Relaxed structures: CaHgPbSe3

In CaHgPbSe3, every Ca atom was replaced by Mg, Sr, Cd or Ba. Each began in the structure of CaHgPbSe3, and the atoms and the lattice relaxed within its symmetry.

SrHgPbSe3 (P-6), held on the lattice of CaHgPbSe3, relaxed in PBE (VASP):
{"group": "P-6", "cell": {"a": 7.496, "c": 4.522}, "sites": [["Hg", "1d", "1/3", "2/3", 0.5], ["Pb", "1e", "2/3", "1/3", 0], ["Se", "3j", 0.2922, 0.0221, 0], ["Sr", "1b", 0, 0, 0.5]]}
